Relaxed surfaces of YRh2 (Fd-3m)

Miller indices refer to the conventional cell with roughly a = 7.5 Å. A slab's termination, or an adsorbate's site, needn't be the most stable one. Unless it was free, the lattice is the bulk crystal's, which may come from another functional.

A (210) slab (56 Rh and 28 Y atoms), relaxed in r2SCAN:
84
Lattice="9.1839 0 0 -3.0613 13.6906 0 0 0 27.0372" pbc="T T F"
Rh 0.895 13.685 7.799
Rh 8.34 0.264 7.9
Y 3.141 11.954 8.101
Y 0.22 4.719 8.264
Rh 6.192 11.719 8.606
Rh 6.118 1.292 8.698
Rh 3.028 5.023 8.669
Rh 0.097 8.11 8.722
Y -0.113 11.296 8.815
Y 5.968 4.3 8.98
Rh 2.191 9.338 9.323
Y 1.579 0.621 9.387
Rh 3.855 2.425 9.364
Rh 8.321 2.413 9.387
Y 4.605 7.508 9.401
Rh 7.014 9.223 9.425
Rh 7.577 6.716 10.028
Rh 4.62 10.3 10.09
Rh 1.569 3.42 10.274
Rh 1.525 13.684 10.288
Y 1.593 6.535 10.591
Y 4.707 13.333 10.612
Rh -0.795 4.443 11.032
Rh -2.252 11.299 11.037
Rh 2.315 11.32 10.998
Rh 3.858 4.417 11.058
Y 0.008 9.257 11.402
Y 6.101 2.308 11.505
Rh 3.102 8.889 11.744
Rh 6.105 5.468 11.821
Rh 0.009 2.043 11.89
Rh -0.005 12.321 11.852
Y 6.122 8.531 12.178
Y 3.038 1.655 12.255
Rh -0.785 6.538 12.608
Rh 3.847 6.516 12.618
Rh -2.278 13.347 12.677
Rh 2.317 13.305 12.757
Y 1.535 4.439 13.109
Y 4.603 11.261 13.094
Rh 4.592 4.107 13.519
Rh 1.523 7.56 13.46
Rh -1.531 10.952 13.519
Rh 7.661 0.654 13.577
Y 7.648 3.775 13.928
Y 1.519 10.644 13.944
Rh 3.805 8.6 14.28
Rh 0.785 1.676 14.429
Rh 5.337 1.698 14.42
Rh -0.783 8.558 14.36
Y 6.146 6.559 14.782
Y 0.001 13.374 14.859
Rh -0.009 6.171 15.147
Rh 3.079 2.746 15.216
Rh 6.128 9.584 15.186
Rh 3.021 13.016 15.293
Y 3.083 5.907 15.532
Y 6.115 12.648 15.635
Rh 0.795 3.771 16.005
Rh 5.326 3.798 15.979
Rh -0.809 10.606 16
Rh 3.808 10.585 16.039
Y 7.591 1.679 16.446
Y 1.415 8.572 16.425
Rh 4.597 8.221 16.749
Rh 7.615 4.794 16.763
Rh 1.503 11.604 16.947
Rh 1.606 1.499 17.009
Y 4.578 0.706 17.637
Y -1.579 7.593 17.65
Rh -0.892 12.682 17.613
Rh 0.863 5.801 17.65
Rh 5.329 5.789 17.673
Rh 3.931 12.566 17.714
Y 3.216 3.915 18.057
Y 6.236 10.609 18.223
Rh 9.087 0.104 18.315
Rh 3.066 6.922 18.339
Rh 6.155 3.191 18.368
Rh -0.069 10.186 18.431
Y -0.22 3.495 18.774
Y 2.982 9.951 18.937
Rh 0.844 7.951 19.137
Rh 5.228 8.22 19.238
